Computed properties of Cs2GeF4Br2 (I4/mmm)

This crystal was built from Rb2GeF4Br2 (I4/mmm; itself a constructed crystal) by replacing Rb by Cs.

HSE06: hybrid DFT (our DFT code), gave the structure
r2SCAN: meta-GGA DFT (our DFT code), relaxed for itself
r2SCAN+SOC: meta-GGA DFT (our DFT code), relaxed for itself
SevenNet-0: machine-learned potential, relaxed for itself

Computing times, on virtual CPUs of a shared AMD EPYC server
Method | k-points | One run
HSE06 (our DFT code) | 5×5×5 | 40 s on 4 CPUs
r2SCAN (our DFT code) | 5×5×5 | 40 s on 1 CPU
r2SCAN+SOC (our DFT code) | 5×5×5 | 68 s on 1 CPU
HSE12s (our DFT code) | 3×3×3 | 46 s on 1 CPU
HSE06+BSE (VASP) | 4×4×4 | not given
SevenNet-0 | n/a | under 1 s on 1 CPU
One run is the wall time to compute the 9-atom cell from scratch, at fixed geometry with those k-points, plus any analysis of its bands, orbitals and charges, which differs between methods. Semilocal runs correct the energies, forces and stresses of HSE12s (our DFT code) for a coarse k-mesh, and a single run's time leaves them out. The time of a method with +BSE in its name includes its semilocal bands and screening, but not the run whose gap it borrows.

The formation energy's elemental references include the Br2 molecule.

Tetragonal, I4/mmm (No. 139), with a = 7.505 Å, c = 9.524 Å
F 8i (0, 0.240, 0)
Ge 2a (0, 0, 0)
Br 4e (0, 0, 0.261)
Cs 4d (0, 1/2, 1/4)

Cs has 4 F at 3.08 Å; Ge has 2 Br at 2.48 and 4 F at 1.80 Å.

Band gap (eV): HSE06 gives 5.37, r2SCAN gives 4.49, r2SCAN+SOC gives 4.33
Formation energy (eV/atom): HSE06 gives −2.339, r2SCAN gives −2.450, r2SCAN+SOC gives −2.449, SevenNet-0 gives −2.201
Volume per atom (Å³): HSE06 gives 29.80, r2SCAN gives 28.92, r2SCAN+SOC gives 28.92, SevenNet-0 gives 29.81
Harmonic-mean electron mass (m_e): r2SCAN gives 0.647, r2SCAN+SOC gives 0.647
Harmonic-mean hole mass (m_e): r2SCAN+SOC gives 3.17

In HSE06 the gap is nearly direct. Local-orbital LDA in the program SIESTA disagrees on the volume per atom, giving 25.62 Å³. Excitons were added by the Bethe-Salpeter equation (HSE06+BSE, in VASP), on PBEsol bands moved rigidly to the gap of HSE06. In tests, such excitons' binding energies lay up to 35% above those of published calculations. The ions are held still. In a polar crystal their screening weakens the real binding, at times severalfold if it is well under 1 eV. The equation's k-mesh and limited bands can put its refractive index 5% off, or 10% near the absorption edge. HSE06's gap is often 1 to 3 eV too narrow in a wide-gap crystal, and about 1 eV in a thin film, which puts the excitons too low by as much, and an index up to 15% too high. In HSE06+BSE, the lowest direct exciton's binding energy is 2.14 eV, the lowest bright exciton's energy is 4.07 eV and the mean refractive index at 589 nm is 1.66. The binding energy counts from the smallest direct gap, and that exciton is dark or weak.

At 0 K, HSE06 finds no imaginary vibration at the zone centre, though local-orbital LDA in the program SIESTA finds it unstable, with imaginary vibration at the zone centre (down to 60i cm⁻¹).